Relaxed structures from a DFT study of one Ar atom in amorphous SiOCN with 11% H (modelled as Si40O40N18C10H14)

They can include metastable forms, forms that only their symmetry keeps from distorting, and reference structures, such as a clean host or a free molecule. Many lattices were held, and may come from another functional. Learned potentials proposed many of the starting structures, and made any amorphous part.

A cell of the film with one added Ar (1 Ar, 10 C, 14 H, 18 N, 40 O and 40 Si atoms), relaxed in r2SCAN+rVV10:
123
Lattice="11.8071 -0.0246 -0.1788 -0.0242 11.4162 0.0065 -0.1796 0.0069 11.4107" pbc="T T T"
O 10.579 7.381 -0.14
O 5.9 7.719 -0.055
Si 10.048 10.133 -0.096
Si 5.217 6.207 -0.035
C 0.742 0.798 0.053
C 2.253 3.482 0.05
Si 7.713 4.769 0.344
Si 9.019 7.561 0.293
C 3.329 6.578 0.356
Si 10.785 3.933 0.471
N 1.545 9.351 0.646
C 4.284 9.603 0.647
H 3.845 10.594 0.558
O 4.032 1.292 0.768
Si 1.286 2.335 1.106
N 6.115 5.098 1.057
Si 2.961 8.415 1.133
Si 2.648 5.108 1.326
H 5.14 9.643 1.331
C 9.194 4.328 1.381
N 10.851 10.023 1.421
Si 0.695 10.672 1.376
O 11.761 3.08 1.507
H 9.052 3.385 1.927
N 9.181 7.704 1.986
H 9.306 5.123 2.131
Si 3.877 1.661 2.334
O 2.319 2.217 2.399
Si 5.408 4.251 2.419
O 3.87 4.76 2.376
H 0.335 5.388 2.4
H 8.335 7.856 2.532
Si 10.474 8.732 2.504
O 5.16 2.622 2.565
C 1.379 5.526 2.675
O 2.715 8.087 2.706
O 1.279 11.097 2.843
O 0.029 7.927 2.885
Ar 7.05 10.781 3.122
Si 1.441 7.264 3.306
O 3.809 0.442 3.396
H 1.597 4.796 3.466
H 8.443 1.834 3.595
N 6.382 4.445 3.79
O 9.927 9.242 3.949
H 6.694 5.393 4
Si 2.351 0.052 4.078
H 9.308 3.287 4.087
C 8.63 2.502 4.448
H 1.669 2.308 4.582
O 10.354 0.269 4.88
O 1.552 7.565 4.91
O 2.562 10.079 4.902
Si 7.062 3.372 4.975
C 1.692 1.4 5.199
Si 10.441 10.102 5.206
H 0.635 1.143 5.339
Si 1.596 9.02 5.642
Si 9.553 1.469 5.67
O 6.033 2.316 5.685
H 8.863 7.591 5.746
O 0.135 9.698 5.724
O 7.511 4.433 6.089
H 0.735 6.335 6.166
N 8.09 7.109 6.196
O 9.486 9.76 6.471
O 10.687 2.244 6.558
O 9.964 5.064 6.624
O 8.491 0.725 6.664
Si 8.417 5.522 6.804
Si 2.336 1.942 6.881
N 0.759 5.683 6.941
N 6.812 9.775 6.942
O 3.9 1.573 7.017
O 2.38 3.566 7.06
O 5.59 7.35 7.132
O 2.073 8.707 7.131
Si 5.452 1.968 7.165
Si 7.043 8.07 7.166
Si 8.312 10.626 7.206
O 3.578 5.899 7.256
Si 2.215 5.087 7.582
Si 11.213 5.17 7.656
O 4.056 10.299 7.764
O 6.067 0.652 7.888
Si 11.512 2.137 7.96
N 1.219 1.33 8.109
O 5.817 3.21 8.137
Si 5.634 10.515 8.053
Si 4.599 6.701 8.253
O 7.995 5.383 8.359
Si 2.872 9.35 8.37
N -0.033 3.762 8.726
O 10.681 6.246 8.779
N 7.578 7.921 8.817
O 8.476 10.517 8.82
O 10.666 1.174 8.96
N 2.099 5.31 9.306
C 3.694 7.993 9.29
Si 7.313 6.373 9.45
N 1.766 10.219 9.4
Si 1.635 0.511 9.632
Si 5.844 3.906 9.591
C 5.523 5.723 9.573
Si 7.621 9.401 9.672
N 5.956 9.919 9.659
O 3.087 1.228 9.834
Si 0.997 4.261 10.121
Si 2.436 6.831 10.076
N 0.881 7.582 10.102
Si 11.311 6.571 10.24
O 11.05 9.802 10.193
Si 0.77 9.245 10.447
O 4.729 3.163 10.491
O 7.219 3.745 10.503
Si 4.865 8.898 10.54
Si 10.639 1.258 10.582
O 10.168 2.78 10.839
Si 3.468 2.327 10.958
N 8 6.266 11.015
O 9.478 0.279 11.126
N 8.474 9.159 11.122
N -0.172 5.083 11.17

A cell of the film with one added Ar (1 Ar, 10 C, 14 H, 18 N, 40 O and 40 Si atoms), relaxed in r2SCAN+rVV10:
123
Lattice="11.8071 -0.0246 -0.1788 -0.0242 11.4162 0.0065 -0.1796 0.0069 11.4107" pbc="T T T"
O 10.597 7.367 -0.136
O 5.915 7.711 -0.051
Si 10.065 10.117 -0.095
Si 5.234 6.197 -0.032
C 0.758 0.785 0.057
C 2.27 3.471 0.056
Si 7.728 4.754 0.345
Si 9.035 7.545 0.296
C 3.347 6.569 0.358
Si 10.8 3.919 0.474
H 3.842 10.586 0.531
N 1.558 9.336 0.647
C 4.293 9.602 0.637
O 4.06 1.291 0.773
Si 1.302 2.322 1.111
N 6.13 5.084 1.058
Si 2.977 8.407 1.132
Si 2.667 5.1 1.331
H 5.15 9.669 1.319
C 9.207 4.31 1.382
N 10.867 10.006 1.423
Si 0.71 10.658 1.379
O -0.031 3.093 1.69
H 9.062 3.363 1.92
N 9.198 7.685 1.99
H 9.316 5.1 2.138
Si 3.894 1.65 2.34
O 2.334 2.201 2.403
Si 5.426 4.244 2.426
O 3.888 4.759 2.385
H 0.349 5.387 2.389
H 8.351 7.83 2.536
Si 10.482 8.722 2.511
O 5.168 2.617 2.584
C 1.392 5.52 2.671
O 2.724 8.082 2.704
O 1.295 11.081 2.846
O 0.039 7.925 2.92
Si 1.456 7.255 3.31
O 3.827 0.423 3.394
H 1.601 4.79 3.464
H 8.418 1.755 3.621
Ar 5.839 8.06 3.672
N 6.417 4.431 3.785
O 9.913 9.246 3.945
H 9.312 3.217 4.035
H 6.76 5.371 3.975
Si 2.37 0.036 4.08
C 8.634 2.455 4.443
H 1.7 2.295 4.584
O 10.387 0.255 4.896
O 1.592 7.541 4.915
O 2.583 10.063 4.904
Si 7.083 3.352 4.973
C 1.714 1.387 5.202
Si 10.456 10.084 5.206
H 0.654 1.138 5.337
Si 1.618 9 5.641
Si 9.574 1.452 5.676
O 6.042 2.309 5.684
H 8.865 7.568 5.721
O 0.148 9.659 5.701
O 7.551 4.406 6.084
H 0.757 6.322 6.17
N 8.111 7.09 6.204
O 9.51 9.743 6.479
O 10.703 2.238 6.561
O 9.988 5.052 6.628
O 8.514 0.709 6.672
Si 8.441 5.504 6.806
Si 2.354 1.928 6.886
N 0.78 5.673 6.948
N 6.834 9.761 6.943
O 3.917 1.56 7.025
O 2.398 3.553 7.063
O 5.606 7.343 7.133
O 2.084 8.699 7.135
Si 5.469 1.957 7.165
Si 7.063 8.055 7.168
Si 8.336 10.609 7.212
O 3.597 5.886 7.258
Si 2.235 5.074 7.586
Si 11.234 5.159 7.661
O 4.074 10.285 7.763
O 6.086 0.639 7.883
Si 11.529 2.126 7.963
Si 5.654 10.501 8.05
N 1.235 1.318 8.114
O 5.838 3.199 8.135
Si 4.617 6.69 8.254
O 8.009 5.366 8.359
Si 2.889 9.339 8.371
N -0.013 3.75 8.73
O 10.698 6.234 8.783
N 7.596 7.905 8.82
O 8.495 10.5 8.825
O 10.683 1.163 8.962
N 2.118 5.296 9.311
C 3.71 7.981 9.29
N 1.783 10.206 9.403
Si 7.331 6.358 9.451
Si 1.651 0.498 9.636
Si 5.859 3.896 9.589
C 5.541 5.714 9.575
Si 7.638 9.385 9.675
N 5.974 9.905 9.657
O 3.103 1.214 9.842
Si 1.015 4.249 10.126
Si 2.454 6.819 10.078
N 0.898 7.569 10.104
Si 11.328 6.558 10.243
O 11.065 9.787 10.194
Si 0.785 9.232 10.447
O 4.738 3.156 10.482
O 7.232 3.731 10.504
Si 4.881 8.887 10.539
Si 10.655 1.244 10.584
O 10.183 2.765 10.843
Si 3.485 2.317 10.961
N 8.017 6.251 11.016
O 9.495 0.264 11.128
N 8.49 9.142 11.125
N -0.156 5.07 11.173

A cell of the film with one added Ar (1 Ar, 10 C, 14 H, 18 N, 40 O and 40 Si atoms), relaxed in r2SCAN+rVV10:
123
Lattice="11.8071 -0.0246 -0.1788 -0.0242 11.4162 0.0065 -0.1796 0.0069 11.4107" pbc="T T T"
O 10.564 7.391 -0.124
O 5.885 7.73 -0.064
Si 10.03 10.143 -0.107
C 0.723 0.812 0.048
Si 5.193 6.22 -0.037
C 2.245 3.497 0.061
Si 7.683 4.766 0.326
Si 8.998 7.569 0.294
C 3.321 6.598 0.355
Si 10.759 3.938 0.466
H 3.837 10.613 0.545
N 1.535 9.371 0.643
C 4.277 9.623 0.64
O 4.01 1.3 0.77
N 6.09 5.102 1.046
Si 1.266 2.351 1.109
Si 2.954 8.439 1.13
Si 2.651 5.129 1.326
H 5.134 9.67 1.324
C 9.155 4.322 1.354
N 10.833 10.047 1.409
Si 0.678 10.69 1.37
O 11.738 3.094 1.509
H 9.014 3.391 1.919
N 9.173 7.723 1.983
H 9.241 5.134 2.083
Si 3.852 1.67 2.335
H 0.338 5.493 2.258
O 2.295 2.227 2.402
Si 5.393 4.262 2.416
O 3.858 4.787 2.394
H 8.337 7.859 2.549
Si 10.463 8.761 2.494
O 5.129 2.636 2.565
C 1.359 5.572 2.62
O 2.722 8.115 2.705
O 1.257 11.114 2.84
O 0.044 8 2.886
Si 1.441 7.295 3.293
O 3.786 0.451 3.396
H 1.478 4.816 3.406
H 8.339 1.713 3.65
N 6.392 4.44 3.769
O 9.897 9.267 3.934
H 9.256 3.177 3.98
H 6.738 5.379 3.964
Si 2.327 0.064 4.077
Ar 10.475 5.637 4.119
C 8.582 2.443 4.438
H 1.657 2.324 4.577
O 10.359 0.27 4.899
O 1.557 7.559 4.904
O 2.536 10.09 4.9
Si 7.043 3.359 4.964
C 1.67 1.416 5.195
Si 10.425 10.099 5.204
H 0.611 1.166 5.33
Si 1.583 9.016 5.637
Si 9.54 1.465 5.677
O 5.994 2.323 5.672
O 0.111 9.668 5.716
H 8.865 7.569 5.788
O 7.499 4.417 6.076
H 0.691 6.358 6.209
N 8.081 7.088 6.219
O 9.468 9.749 6.465
O 10.67 2.257 6.558
O 8.482 0.72 6.672
O 9.908 4.984 6.743
Si 8.378 5.496 6.836
Si 2.311 1.952 6.879
N 6.797 9.771 6.937
O 3.872 1.578 7.017
N 0.714 5.684 6.965
O 2.354 3.577 7.062
O 5.568 7.351 7.13
O 2.057 8.71 7.128
Si 5.423 1.974 7.156
Si 7.024 8.064 7.168
Si 8.299 10.619 7.203
O 3.54 5.917 7.257
Si 2.183 5.097 7.59
Si 11.186 5.162 7.707
O 4.039 10.305 7.754
O 6.047 0.658 7.87
Si 11.494 2.143 7.961
Si 5.618 10.52 8.041
N 1.198 1.334 8.104
O 5.783 3.221 8.123
Si 4.571 6.712 8.251
O 7.915 5.372 8.375
Si 2.854 9.361 8.364
N -0.038 3.758 8.752
O 10.654 6.259 8.805
N 7.551 7.924 8.821
O 8.463 10.513 8.816
O 10.646 1.176 8.954
N 2.082 5.32 9.315
C 3.674 8.008 9.288
N 1.748 10.229 9.394
Si 7.27 6.386 9.462
Si 1.615 0.521 9.628
Si 5.813 3.916 9.577
C 5.484 5.733 9.576
Si 7.602 9.406 9.669
N 5.939 9.931 9.651
O 3.065 1.238 9.833
Si 0.988 4.27 10.138
Si 2.421 6.844 10.079
N 0.866 7.592 10.112
O 11.034 9.808 10.187
Si 11.297 6.583 10.258
Si 0.756 9.256 10.445
O 4.707 3.165 10.481
O 7.188 3.748 10.485
Si 4.85 8.911 10.533
Si 10.62 1.265 10.576
O 10.149 2.785 10.833
Si 3.449 2.333 10.959
N 11.617 5.065 10.998
N 7.977 6.274 11.017
O 9.455 0.287 11.113
N 8.457 9.164 11.116

A cell of the film (10 C, 14 H, 18 N, 40 O and 40 Si atoms), relaxed in r2SCAN+rVV10:
122
Lattice="11.8071 -0.0246 -0.1788 -0.0242 11.4162 0.0065 -0.1796 0.0069 11.4107" pbc="T T T"
O 10.583 7.382 -0.135
O 5.902 7.72 -0.055
Si 10.05 10.132 -0.098
Si 5.218 6.208 -0.034
C 0.742 0.799 0.053
C 2.253 3.485 0.052
Si 7.713 4.769 0.345
Si 9.021 7.56 0.294
C 3.331 6.581 0.357
Si 10.784 3.934 0.472
N 1.548 9.353 0.646
C 4.288 9.606 0.65
H 3.846 10.596 0.557
O 4.034 1.297 0.77
Si 1.285 2.337 1.108
N 6.116 5.099 1.058
Si 2.963 8.418 1.134
Si 2.648 5.111 1.328
H 5.143 9.653 1.335
C 9.193 4.327 1.382
N 10.853 10.022 1.419
Si 0.695 10.673 1.376
O 11.76 3.082 1.509
H 9.049 3.381 1.922
N 9.184 7.701 1.988
H 9.304 5.118 2.136
Si 3.876 1.663 2.337
O 2.318 2.218 2.4
Si 5.407 4.254 2.422
O 3.87 4.765 2.38
H 0.332 5.399 2.389
H 8.339 7.846 2.537
Si 10.47 8.737 2.507
O 5.156 2.626 2.571
C 1.375 5.532 2.67
O 2.715 8.091 2.706
O 1.279 11.099 2.844
O 0.028 7.94 2.911
Si 1.442 7.268 3.309
O 3.808 0.443 3.397
H 1.586 4.802 3.462
H 8.398 1.768 3.62
N 6.385 4.445 3.79
O 9.905 9.262 3.941
H 9.29 3.231 4.032
H 6.702 5.391 4.001
Si 2.35 0.054 4.079
C 8.613 2.469 4.441
H 1.678 2.312 4.583
O 10.369 0.27 4.897
O 1.571 7.556 4.914
O 2.559 10.08 4.904
Si 7.061 3.366 4.972
C 1.695 1.404 5.2
Si 10.439 10.099 5.206
H 0.636 1.152 5.337
Si 1.599 9.014 5.642
Si 9.554 1.466 5.675
O 6.025 2.32 5.686
H 8.858 7.588 5.744
O 0.129 9.672 5.711
O 7.528 4.421 6.083
H 0.737 6.337 6.166
N 8.085 7.106 6.194
O 9.487 9.755 6.473
O 10.681 2.255 6.56
O 9.968 5.074 6.625
O 8.495 0.722 6.671
Si 8.418 5.52 6.802
Si 2.335 1.945 6.884
N 0.76 5.692 6.948
N 6.814 9.776 6.944
O 3.897 1.576 7.026
O 2.376 3.57 7.058
O 5.588 7.353 7.133
O 2.071 8.711 7.134
Si 5.45 1.97 7.167
Si 7.043 8.07 7.165
Si 8.316 10.623 7.21
O 3.579 5.9 7.258
Si 2.215 5.09 7.584
Si 11.214 5.176 7.659
O 4.057 10.3 7.764
O 6.066 0.654 7.887
Si 11.51 2.143 7.961
N 1.216 1.334 8.111
O 5.82 3.213 8.137
Si 5.636 10.516 8.053
Si 4.6 6.703 8.254
O 7.991 5.381 8.356
Si 2.873 9.353 8.371
N -0.033 3.767 8.728
O 10.678 6.25 8.783
N 7.579 7.92 8.816
O 8.479 10.514 8.823
O 10.664 1.178 8.96
N 2.101 5.311 9.309
C 3.694 7.996 9.292
Si 7.314 6.372 9.449
N 1.767 10.222 9.401
Si 1.634 0.514 9.633
Si 5.844 3.908 9.591
C 5.525 5.725 9.574
Si 7.622 9.398 9.672
N 5.958 9.919 9.659
O 3.086 1.229 9.836
Si 0.997 4.263 10.123
Si 2.437 6.833 10.077
N 0.882 7.584 10.104
Si 11.312 6.573 10.242
O 11.051 9.802 10.192
Si 0.772 9.246 10.447
O 4.727 3.165 10.488
O 7.218 3.746 10.504
Si 4.867 8.899 10.542
Si 10.639 1.259 10.582
O 10.166 2.78 10.842
Si 3.468 2.329 10.959
N 8.003 6.266 11.014
O 9.479 0.278 11.125
N 8.476 9.156 11.122
N -0.172 5.084 11.172

A cell of the film with one added Ar (1 Ar, 10 C, 14 H, 18 N, 40 O and 40 Si atoms), relaxed in r2SCAN+rVV10:
123
Lattice="11.2097 -0.1051 0.1623 -0.1026 11.5566 -0.0833 0.1609 -0.0828 11.475" pbc="T T T"
Si 4.416 4.35 0.149
H 6.245 1.806 0.172
Si 5.139 7.059 0.18
C 6.139 0.725 0.36
O 10.263 9.049 0.447
Si 0.53 9.825 0.439
O 11.197 1.151 0.502
Si 3.44 9.265 0.481
Si 8.215 7.201 0.597
N 1.826 8.71 0.609
C 6.681 6.158 0.735
Si 7.91 0.321 0.943
Si 4.331 0.57 0.953
H 0.293 3.718 1.034
O 4.483 8.191 1.126
O 8.797 1.67 1.304
O 3.817 10.617 1.323
H 1.664 8.129 1.433
Si 10.385 1.672 1.779
N 0.027 3.242 1.893
N 4.838 4.244 1.891
O 0.499 10.408 1.988
O 8.852 7.191 2.057
O 4.056 1.687 2.168
O 7.774 10.927 2.191
Si 6.141 5.346 2.286
N 7.613 4.631 2.839
Si 4.484 3.015 3.101
Si 8.743 5.941 3.076
N 10.481 0.728 3.198
O 10.155 5.238 3.178
O 5.787 6.469 3.445
Si 11.176 4.032 3.473
Si 10.87 10.696 3.478
O 6.87 8.903 3.562
Si 7.896 10.157 3.609
O 5.939 2.783 3.835
O 8.392 2.066 3.941
O 1.139 5.056 3.936
H 0.759 7.948 3.879
N 9.541 9.616 3.872
Si 7.437 3.372 4.001
Si 6.674 7.504 4.363
Si 9.852 1.624 4.49
H 2.367 3 4.529
O 10.753 2.968 4.635
C 8.419 6.86 4.579
C 3.404 3.301 4.733
O 0.559 10.918 4.726
C 0.269 7.712 4.834
Si 9.673 8.216 4.933
Ar 4.109 10.959 4.916
O 7.42 11.034 4.921
H 3.81 2.443 5.303
Si 0.596 5.918 5.264
N 7.878 4.051 5.505
H 0.758 8.359 5.577
O 5.874 7.81 5.736
Si 8.695 5.55 5.784
N 9.792 0.626 5.873
O 4.099 5.977 6.011
Si 3.178 4.633 6.18
N 10.357 5.25 6.189
Si 8.199 0.196 6.303
O 1.735 5.431 6.316
Si 11.286 -0.109 6.375
O 9.164 8.66 6.433
O 7.396 1.578 6.645
O 0.822 1.292 6.832
Si 4.841 7.186 6.815
Si 7.766 3.141 6.951
O 7.937 6.123 7.066
O 0.048 10.434 7.317
O 8.246 10.811 7.532
O 3.331 3.849 7.642
O 4.115 8.438 7.553
H 3.243 11.329 7.589
Si 10.5 4.483 7.723
H 1.579 7.641 7.816
Si 8.619 9.244 7.838
N 9.188 3.385 7.906
N 6.559 3.88 7.932
O 0.555 3.651 7.971
O 5.502 6.36 8.022
Si 6.881 5.557 8.135
Si 0.609 2.054 8.273
O 7.18 8.724 8.441
N 3.148 10.871 8.488
C 1.636 8.314 8.678
Si 0.289 9.567 8.737
O 10.552 5.715 8.818
Si 3.272 9.188 8.753
O 4.765 2.112 9.002
Si 3.313 2.913 9.009
N 2.067 1.717 9.073
C 9.795 8.699 9.194
Si 6.158 2.882 9.267
O 7.507 1.93 9.433
N 10.416 1.538 9.457
Si 9.015 2.614 9.468
C 7.75 6.184 9.574
Si 9.539 6.728 9.569
H 1.493 7.695 9.577
Si 2.49 0.215 9.843
Si 7.033 7.859 9.801
O 5.508 7.711 10.231
C 0.764 10.756 10.208
O 3.721 9.383 10.342
N 6 3.9 10.644
Si 10.677 0.338 10.694
H 6.262 0.21 10.82
C 3.095 3.601 10.758
N 8.809 3.777 10.759
H 2.398 4.449 10.765
Si 9.261 9.424 10.849
Si 7.417 4.879 10.866
H 9.662 4.258 11.047
O 3.441 0.66 11.139
N 9.053 11.12 11.067
H 2.598 2.764 11.249
O 9.685 6.512 11.21
N 7.858 8.528 11.226
O 4.183 5.846 11.455

A cell of the film with one added Ar (1 Ar, 10 C, 14 H, 18 N, 40 O and 40 Si atoms), relaxed in r2SCAN+rVV10:
123
Lattice="11.2097 -0.1051 0.1623 -0.1026 11.5566 -0.0833 0.1609 -0.0828 11.475" pbc="T T T"
Si 4.432 4.331 0.145
H 6.295 1.824 0.181
Si 5.151 7.041 0.183
C 6.168 0.744 0.355
O -0.002 1.233 0.361
O 10.3 9.024 0.439
Si 0.55 9.843 0.446
Si 3.498 9.284 0.483
Si 8.226 7.182 0.611
C 6.691 6.143 0.743
N 1.881 8.787 0.661
Ar 0.927 5.982 0.759
Si 4.368 0.578 0.947
Si 7.922 0.307 0.952
H 0.358 3.642 1.088
O 4.503 8.175 1.129
O 8.81 1.653 1.317
O 3.921 10.616 1.326
H 1.747 8.318 1.558
Si 10.393 1.639 1.805
N 0.049 3.188 1.941
N 4.84 4.233 1.892
O 0.482 10.4 2.003
O 8.895 7.141 2.058
O 4.067 1.682 2.164
O 7.77 10.914 2.201
Si 6.141 5.332 2.291
N 7.605 4.612 2.846
Si 4.49 3.006 3.102
Si 8.744 5.908 3.091
N 10.465 0.697 3.221
O 10.124 5.16 3.254
O 5.783 6.454 3.449
Si 11.185 3.985 3.515
Si 10.86 10.672 3.498
O 6.869 8.884 3.563
Si 7.889 10.142 3.618
O 5.941 2.767 3.841
H 0.743 7.913 3.865
N 9.532 9.594 3.883
O 8.401 2.055 3.955
Si 7.439 3.356 4.011
O 1.142 5.031 3.954
Si 6.673 7.487 4.368
Si 9.852 1.598 4.514
H 2.371 2.981 4.526
C 8.415 6.843 4.584
O 10.773 2.924 4.684
C 3.407 3.284 4.731
O 0.556 10.89 4.742
C 0.265 7.69 4.83
Si 9.668 8.194 4.94
O 7.41 11.015 4.933
H 3.816 2.426 5.299
Si 0.599 5.901 5.276
N 7.883 4.035 5.514
H 0.765 8.348 5.558
O 5.876 7.793 5.742
Si 8.698 5.534 5.792
N 9.788 0.595 5.891
O 4.106 5.955 6.008
Si 3.183 4.613 6.18
N 10.361 5.237 6.203
Si 8.194 0.174 6.316
O 1.742 5.418 6.326
Si 11.284 -0.134 6.39
O 9.167 8.642 6.442
O 7.401 1.563 6.655
O 0.821 1.27 6.842
Si 4.842 7.164 6.817
Si 7.775 3.125 6.96
O 7.937 6.111 7.071
O 0.057 10.409 7.329
O 8.241 10.792 7.546
O 3.346 3.823 7.637
O 4.111 8.415 7.553
H 3.236 11.304 7.585
Si 10.509 4.467 7.732
Si 8.624 9.227 7.847
N 9.2 3.368 7.914
N 6.57 3.864 7.939
H 1.583 7.602 7.864
O 0.567 3.635 7.976
O 5.499 6.338 8.026
Si 6.882 5.543 8.14
Si 0.621 2.037 8.281
O 7.186 8.706 8.452
N 3.155 10.85 8.487
C 1.646 8.294 8.71
O 10.563 5.697 8.828
Si 3.284 9.169 8.759
Si 0.296 9.549 8.751
O 4.791 2.082 8.994
Si 3.339 2.883 8.999
N 2.085 1.697 9.069
C 9.802 8.682 9.201
Si 6.175 2.862 9.272
O 7.526 1.913 9.437
N 10.432 1.528 9.472
Si 9.031 2.601 9.477
C 7.754 6.166 9.576
Si 9.542 6.711 9.566
H 1.502 7.694 9.622
Si 2.503 0.198 9.843
Si 7.047 7.844 9.814
O 5.521 7.695 10.235
C 0.775 10.75 10.211
O 3.753 9.375 10.34
N 6.019 3.881 10.649
Si 10.69 0.327 10.707
C 3.128 3.569 10.742
H 2.436 4.415 10.72
H 6.293 0.238 10.812
N 8.825 3.761 10.769
Si 7.434 4.864 10.873
Si 9.28 9.403 10.861
O 3.456 0.634 11.143
H 9.68 4.231 11.069
N 9.072 11.099 11.083
H 2.617 2.744 11.238
O 9.677 6.498 11.204
N 7.872 8.513 11.243
O 4.198 5.826 11.445

A cell of the film with one added Ar (1 Ar, 10 C, 14 H, 18 N, 40 O and 40 Si atoms), relaxed in r2SCAN+rVV10:
123
Lattice="11.2097 -0.1051 0.1623 -0.1026 11.5566 -0.0833 0.1609 -0.0828 11.475" pbc="T T T"
H 6.231 1.845 0.149
Si 4.401 4.387 0.124
Si 5.123 7.096 0.155
C 6.124 0.763 0.337
O 10.247 9.087 0.422
Si 0.514 9.863 0.414
O 11.182 1.189 0.477
Si 3.424 9.303 0.455
Si 8.199 7.239 0.572
N 1.811 8.748 0.583
C 6.665 6.195 0.71
Si 7.895 0.358 0.919
Si 4.316 0.608 0.928
H 0.281 3.755 1.01
O 4.468 8.229 1.1
O 8.782 1.708 1.28
O 3.801 10.655 1.297
H 1.648 8.164 1.405
Si 10.37 1.711 1.754
N 0.013 3.28 1.868
N 4.824 4.28 1.867
O 8.835 7.23 2.032
O 0.483 10.445 1.964
O 4.041 1.724 2.144
O 7.759 10.965 2.168
Si 6.127 5.382 2.261
N 7.599 4.668 2.815
Si 4.469 3.053 3.077
Si 8.729 5.979 3.051
N 10.466 0.766 3.172
O 10.142 5.279 3.152
Si 11.161 4.071 3.448
O 5.773 6.505 3.42
O 6.854 8.941 3.539
Si 10.855 10.734 3.453
Si 7.88 10.196 3.586
O 5.924 2.82 3.811
H 0.741 7.983 3.85
N 9.525 9.655 3.848
O 8.374 2.1 3.915
O 1.125 5.091 3.912
Si 7.423 3.409 3.976
Si 6.659 7.541 4.338
Si 9.835 1.661 4.464
H 2.356 3.024 4.514
O 10.732 3.008 4.609
C 8.404 6.898 4.554
C 3.392 3.336 4.711
O 0.543 10.956 4.701
C 0.254 7.749 4.807
Si 9.659 8.253 4.908
Ar 4.012 10.99 4.856
O 7.401 11.071 4.898
Si 0.581 5.955 5.239
H 3.809 2.485 5.282
N 7.864 4.087 5.479
H 0.747 8.398 5.547
O 5.86 7.846 5.712
N 9.775 0.664 5.847
Si 8.68 5.588 5.759
O 4.084 6.013 5.986
Si 3.163 4.669 6.156
N 10.342 5.288 6.165
Si 8.183 0.234 6.279
O 1.719 5.468 6.291
Si 11.269 -0.071 6.351
O 9.149 8.698 6.408
O 7.381 1.616 6.62
O 0.805 1.331 6.807
Si 4.825 7.222 6.79
Si 7.751 3.179 6.926
O 7.921 6.16 7.041
O 0.032 10.472 7.292
O 4.1 8.476 7.528
O 8.23 10.849 7.507
O 3.315 3.886 7.618
H 3.23 11.367 7.564
Si 10.485 4.521 7.699
H 1.564 7.678 7.791
Si 8.603 9.282 7.813
N 9.173 3.422 7.881
O 0.54 3.689 7.947
N 6.544 3.917 7.907
O 5.486 6.396 7.997
Si 6.865 5.594 8.11
Si 0.594 2.091 8.249
O 7.163 8.762 8.415
N 3.134 10.909 8.462
C 1.621 8.351 8.653
Si 3.257 9.226 8.727
Si 0.273 9.605 8.712
O 10.537 5.753 8.793
N 2.052 1.754 9.048
O 4.75 2.149 8.977
Si 3.298 2.951 8.984
Si 6.142 2.919 9.242
C 9.779 8.737 9.169
N 10.4 1.575 9.432
O 7.492 1.966 9.408
Si 9 2.651 9.443
C 7.734 6.221 9.548
Si 9.523 6.765 9.543
H 1.478 7.733 9.552
Si 2.475 0.253 9.817
Si 7.017 7.896 9.776
O 5.491 7.746 10.204
C 0.749 10.794 10.183
O 3.707 9.421 10.316
N 5.984 3.938 10.618
Si 10.662 0.376 10.67
C 3.08 3.637 10.734
N 8.793 3.814 10.735
H 2.383 4.485 10.742
H 6.248 0.249 10.796
Si 7.402 4.916 10.841
Si 9.245 9.462 10.824
H 9.646 4.294 11.023
N 9.038 11.158 11.043
O 3.427 0.698 11.113
H 2.583 2.8 11.224
O 9.669 6.55 11.185
N 7.841 8.565 11.2
O 4.166 5.883 11.432
